Relaxed structures: I41/amd Sn(101) on P63/mmc La(0001)

4 cells of Sn(101) on 6 of La(0001), with [10-1] along [1-100]; the film is strained by −2.3% and −3.6% in the plane and +3.5% along its normal. The learned potential PET-MAD placed the film on the substrate, for up to three pairs of terminations. DFT then relaxed up to 6 Å on each side of the interface, with the rest of the substrate held and the rest of the film rigid, and the same atoms of each slab alone.

The interface (La24Sn40), relaxed in r2SCAN+rVV10:
64
Lattice="0 6.4957 0 -11.2508 0 0 0 0 38.4" pbc="T T F"
La -11.247 2.159 7.372
La -7.496 2.159 7.372
La -3.746 2.159 7.372
La -9.372 5.407 7.372
La -5.621 5.407 7.372
La -1.871 5.407 7.372
La -9.364 3.236 10.141
La -5.613 3.236 10.141
La -1.863 3.236 10.141
La -11.239 6.484 10.141
La -7.489 6.484 10.141
La -3.738 6.484 10.141
La -1.844 1.153 13.046
La -0.045 4.4 13.044
La -9.379 0.968 13.13
La -3.758 4.213 13.13
La -5.857 1.187 13.234
La -7.283 4.429 13.236
La -9.299 3.121 15.835
La -3.883 6.364 15.838
La -1.622 3.154 16.019
La -0.304 6.396 16.002
La -5.192 3.141 16.795
La -7.994 6.394 16.792
Sn -2.558 1.393 18.585
Sn -10.605 1.627 18.573
Sn -10.631 4.644 18.577
Sn -2.588 4.875 18.582
Sn -7.815 3.139 18.687
Sn -5.375 6.383 18.686
Sn -5.019 3.221 19.974
Sn -8.171 6.471 19.971
Sn -5.232 0.74 21.55
Sn -10.784 1.153 21.525
Sn -2.411 4.393 21.533
Sn -10.78 4.701 21.548
Sn -2.416 1.445 21.561
Sn -7.967 3.989 21.55
Sn -7.957 1.314 22.607
Sn -5.244 4.561 22.608
Sn -10.819 2.289 24.472
Sn -5.194 2.289 24.472
Sn -8.007 5.537 24.472
Sn -2.381 5.537 24.472
Sn -8.008 2.719 25.357
Sn -2.382 2.719 25.357
Sn -10.82 5.967 25.357
Sn -5.195 5.967 25.357
Sn -8.004 0.483 27.304
Sn -2.379 0.483 27.304
Sn -10.817 3.731 27.304
Sn -5.191 3.731 27.304
Sn -10.818 0.929 28.334
Sn -5.192 0.929 28.334
Sn -8.005 4.177 28.334
Sn -2.38 4.177 28.334
Sn -8.01 1.735 30.159
Sn -2.384 1.735 30.159
Sn -10.822 4.982 30.159
Sn -5.197 4.982 30.159
Sn -10.824 2.162 31.148
Sn -5.199 2.162 31.148
Sn -8.011 5.41 31.148
Sn -2.386 5.41 31.148

The strained slab of I41/amd Sn(101) alone (Sn40), relaxed in r2SCAN+rVV10:
40
Lattice="0 6.4957 0 -11.2508 0 0 0 0 25.6" pbc="T T F"
Sn -10.833 6.126 6.55
Sn -8.019 2.88 6.551
Sn -2.394 2.88 6.552
Sn -5.207 6.128 6.553
Sn -8.02 0.058 7.583
Sn -2.393 0.058 7.583
Sn -10.831 3.306 7.584
Sn -5.206 3.306 7.583
Sn -10.828 0.876 9.356
Sn -5.202 0.878 9.357
Sn -8.015 4.125 9.356
Sn -2.389 4.125 9.357
Sn -8.015 1.338 10.419
Sn -2.389 1.338 10.419
Sn -10.826 4.586 10.42
Sn -5.202 4.586 10.419
Sn -10.824 2.328 12.361
Sn -5.199 2.328 12.361
Sn -8.012 5.576 12.361
Sn -2.386 5.576 12.361
Sn -8.012 2.758 13.246
Sn -2.387 2.758 13.246
Sn -10.825 6.006 13.246
Sn -5.2 6.006 13.246
Sn -8.009 0.523 15.193
Sn -2.384 0.523 15.193
Sn -10.822 3.771 15.193
Sn -5.196 3.771 15.193
Sn -10.823 0.968 16.223
Sn -5.197 0.968 16.223
Sn -8.01 4.216 16.223
Sn -2.385 4.216 16.223
Sn -8.014 1.774 18.047
Sn -2.389 1.774 18.047
Sn -10.827 5.022 18.047
Sn -5.202 5.022 18.047
Sn -10.829 2.201 19.037
Sn -5.203 2.201 19.037
Sn -8.016 5.449 19.037
Sn -2.391 5.449 19.037
